Relaxed point defects in MgZnTe2 (P-4m2)

Each is one defect in a periodic cell, named by the atoms that it adds and removes. Nearby atoms may have rearranged, and its site needn't be the most stable one. Unless it was free, the lattice is the bulk crystal's, which may come from another functional.

Na in place of one Mg atom (Mg11NaTe24Zn12, charge +1), loosely relaxed in r2SCAN+rVV10:
48
Lattice="-4.4091 -8.8182 -6.3188 4.4091 -8.8182 6.3188 -8.8182 4.4091 6.3188" pbc="T T T"
Zn -7.18 -6.693 -2.784
Te -2.252 -4.455 -1.782
Te -6.549 -8.917 -1.694
Te -2.171 -8.833 -1.71
Te -6.69 -4.408 -1.696
Te -2.211 -13.318 -1.622
Mg -4.409 -4.407 -0.055
Mg -4.437 -13.167 -0.008
Mg -4.35 -8.793 0.011
Mg -0.091 -4.476 -0.037
Mg -8.681 -8.778 0.096
Na -0.609 -0.436 0.116
Mg -8.774 -4.249 0.151
Te 0.717 -15.646 1.129
Te -0.133 -11.157 1.607
Te -0.083 -6.683 1.576
Te -4.374 -6.568 1.62
Te -4.271 -2.205 1.637
Te -4.544 -11.01 1.708
Te -8.781 -6.53 1.68
Te 0.13 -2.504 1.831
Te -8.476 -2.058 1.755
Zn 2.089 -6.567 3.047
Zn -2.311 -11.012 3.094
Zn 2.027 -11.047 3.118
Zn -2.2 -6.653 3.137
Zn -6.548 -6.373 3.077
Zn -2.096 -2.37 3.134
Zn -10.696 -2.256 3.112
Zn -10.925 -6.692 3.241
Zn -6.674 -10.735 3.289
Zn -6.338 -2.149 3.275
Te 1.956 -8.795 4.397
Te -2.293 -8.85 4.612
Te -6.563 -8.496 4.599
Te -2.228 -4.498 4.685
Te -6.549 -4.322 4.714
Te -6.537 0.012 4.801
Te -6.844 -12.579 5.247
Mg -0.053 -8.874 6.21
Mg -8.751 -8.845 6.182
Mg -4.441 -8.755 6.324
Mg -8.816 -4.506 6.301
Mg -4.36 -4.341 6.394
Te -0.092 -6.633 7.936
Te -4.504 -6.563 8.035
Te -4.41 -2.148 8.066
Zn -2.307 -7.156 9.184

Na in place of one Mg atom (Mg11NaTe24Zn12, charge +2, atomic moments summing to 0.6 μB), loosely relaxed in r2SCAN+rVV10:
48
Lattice="-4.4091 -8.8182 -6.3188 4.4091 -8.8182 6.3188 -8.8182 4.4091 6.3188" pbc="T T T"
Zn -7.205 -6.654 -2.692
Te -2.242 -4.509 -1.787
Te -2.174 -13.255 -1.677
Te -6.539 -8.939 -1.712
Te -2.152 -8.86 -1.725
Te -6.757 -4.368 -1.661
Mg -4.425 -4.436 -0.09
Mg -0.054 -4.442 -0.06
Mg -4.375 -13.193 -0.022
Mg -4.33 -8.85 0.003
Mg -8.701 -8.803 0.06
Mg -8.964 -4.282 0.07
Te 0.638 -15.608 1.124
Na -1.687 0.14 1.347
Te 0.05 -6.662 1.635
Te -4.346 -6.597 1.579
Te -8.782 -6.546 1.626
Te 0.097 -2.259 1.59
Te -4.256 -2.239 1.613
Te -4.554 -11.064 1.714
Te -0.039 -11.08 1.666
Te -8.524 -2.108 1.681
Zn -2.291 -11.042 3.045
Zn -6.536 -6.433 3.027
Zn -10.984 -6.666 3.116
Zn -2.158 -6.64 3.071
Zn -2.028 -2.453 3.078
Zn -10.72 -2.295 3.079
Zn 2.157 -11.071 3.168
Zn -6.374 -2.216 3.197
Zn -6.677 -10.849 3.361
Te -2.261 -8.845 4.529
Te 2.232 -8.851 4.575
Te -6.521 -8.552 4.564
Te -2.16 -4.52 4.65
Te -6.528 -4.373 4.658
Te -6.531 -0.051 4.731
Te -7.148 -12.687 5.261
Mg -0.08 -8.957 6.134
Mg -8.712 -8.75 6.178
Mg -4.401 -8.758 6.306
Mg -8.778 -4.463 6.275
Mg -4.332 -4.34 6.323
Te 0.001 -6.693 7.888
Te -4.431 -6.553 8
Te -4.358 -2.175 8.034
Zn -2.239 -7.217 9.12
Zn -6.583 -2.205 9.454

Na in place of one Mg atom (Mg23NaTe48Zn24, charge -1), relaxed in r2SCAN+rVV10:
96
Lattice="0 8.8182 12.6376 8.8182 -13.2274 0 8.8182 13.2274 0" pbc="T T T"
Na 8.82 -13.217 0.005
Mg 8.822 -8.825 0.022
Mg 4.396 -4.402 0.005
Mg 8.821 -4.4 0.002
Mg 13.247 -4.404 0.004
Mg 4.398 4.394 0
Mg 8.822 8.834 0.025
Te 8.823 -6.591 1.674
Te 4.393 -2.202 1.68
Te 8.821 -2.201 1.677
Te 13.249 -2.203 1.678
Te 4.396 2.196 1.68
Te 8.823 2.191 1.665
Te 13.247 2.191 1.674
Te 4.413 6.607 1.669
Te 8.823 6.589 1.661
Te 13.231 6.606 1.666
Te 8.823 -10.928 1.752
Te 8.821 10.941 1.751
Zn 6.6 -2.207 3.145
Zn 11.043 -2.208 3.144
Zn 6.609 2.193 3.139
Zn 11.039 2.191 3.137
Zn 6.618 -6.612 3.159
Zn 11.026 -6.611 3.164
Zn 2.179 2.241 3.183
Zn 15.462 2.239 3.177
Zn 6.624 6.606 3.152
Zn 11.022 6.601 3.151
Zn 6.645 10.989 3.184
Zn 10.996 10.984 3.184
Te 6.618 -4.406 4.644
Te 11.025 -4.403 4.647
Te 2.201 0.002 4.643
Te 6.616 -0.002 4.639
Te 11.026 -0.003 4.638
Te 15.441 0.006 4.641
Te 6.632 4.392 4.632
Te 11.013 4.389 4.631
Te 2.229 4.437 4.686
Te 15.413 4.436 4.68
Te 6.604 8.782 4.674
Te 11.039 8.778 4.675
Mg 8.818 -8.808 6.326
Mg 8.82 -4.411 6.324
Mg 4.396 0.012 6.299
Mg 8.82 -0.009 6.313
Mg 13.245 0.017 6.298
Mg 4.444 4.396 6.321
Mg 8.822 4.398 6.319
Mg 13.2 4.397 6.32
Mg 4.404 8.806 6.331
Mg 8.82 8.801 6.327
Mg 13.238 8.802 6.33
Mg 8.82 13.226 6.314
Te 8.822 -6.615 7.991
Te 8.821 -2.201 7.982
Te 4.418 2.196 8
Te 8.823 2.196 7.996
Te 13.229 2.2 8.002
Te 4.444 6.59 7.976
Te 8.821 6.596 8.001
Te 13.201 6.588 7.977
Te 4.437 11.042 7.953
Te 8.819 11.015 7.988
Te 13.205 11.036 7.954
Te 8.823 15.429 7.994
Zn 6.584 -2.235 9.45
Zn 11.056 -2.234 9.451
Zn 6.619 2.186 9.495
Zn 11.026 2.187 9.494
Zn 2.239 6.637 9.458
Zn 6.617 6.609 9.491
Zn 11.023 6.607 9.488
Zn 15.407 6.636 9.459
Zn 6.613 11.013 9.475
Zn 11.025 11.012 9.471
Zn 6.621 15.443 9.492
Zn 11.026 15.443 9.492
Te 2.289 8.818 10.882
Te 15.355 8.817 10.884
Te 6.625 -0.022 10.959
Te 11.019 -0.02 10.958
Te 2.202 4.422 10.961
Te 6.612 4.4 10.975
Te 11.032 4.401 10.976
Te 15.443 4.421 10.961
Te 6.624 8.814 10.969
Te 11.014 8.813 10.967
Te 6.61 13.221 10.965
Te 11.031 13.219 10.962
Mg 4.389 8.817 12.616
Mg 8.818 8.812 12.632
Mg 13.247 8.811 12.61
Mg 8.821 13.212 12.629
Mg 13.243 13.209 12.636
